Relaxed crystal structures

La4Nd2O9 (P-3m1), relaxed in r2SCAN:
{"group": "P-3m1", "cell": {"a": 3.908, "c": 18.274}, "sites": [["Nd", "2d", "1/3", "2/3", 0.0801], ["La", "2d", "1/3", "2/3", 0.4142], ["La", "2d", "1/3", "2/3", 0.7524], ["O", "1a", 0, 0, 0], ["O", "2c", 0, 0, 0.3309], ["O", "2d", "1/3", "2/3", 0.2108], ["O", "2d", "1/3", "2/3", 0.549], ["O", "2d", "1/3", "2/3", 0.8861]]}

Ca4Ta2O9 (P3c1), relaxed in r2SCAN:
{"group": "P3c1", "cell": {"a": 5.623, "c": 14.389}, "sites": [["Ca", "2a", 0, 0, 0.005], ["Ca", "2a", 0, 0, 0.2772], ["Ca", "2b", "1/3", "2/3", 0.4462], ["Ca", "2c", "2/3", "1/3", 0.1146], ["Ta", "2b", "1/3", "2/3", 0.165], ["Ta", "2c", "2/3", "1/3", 0.3357], ["O", "6d", 0.4162, 0.0094, 0.2415], ["O", "6d", 0.6248, 0.9205, 0.0827], ["O", "6d", 0.3437, 0.0706, 0.8981]]}

La4Nd2O9 (C2/m), relaxed in r2SCAN:
{"group": "C2/m", "cell": {"a": 14.722, "b": 3.744, "c": 9.15, "beta": 100.42}, "sites": [["La", "4i", 0.6342, 0, 0.4909], ["La", "4i", 0.6895, 0, 0.1376], ["Nd", "4i", 0.9671, 0, 0.1869], ["O", "4i", 0.127, 0, 0.284], ["O", "4i", 0.8252, 0, 0.0289], ["O", "4i", 0.798, 0, 0.3741], ["O", "4i", 0.4727, 0, 0.34], ["O", "2b", 0, 0.5, 0]]}

La4Nd2O9 (C2/m), relaxed in r2SCAN:
{"group": "C2/m", "cell": {"a": 20.303, "b": 3.909, "c": 6.095, "beta": 90}, "sites": [["La", "4i", 0.1094, 0, 0.2411], ["Nd", "4i", 0.4445, 0, 0.252], ["La", "4i", 0.7795, 0, 0.2472], ["O", "4i", 0.1097, 0, 0.6453], ["O", "4i", 0.4454, 0, 0.6438], ["O", "4i", 0.7779, 0, 0.6489], ["O", "2a", 0, 0, 0], ["O", "4i", 0.337, 0, 0.0063]]}
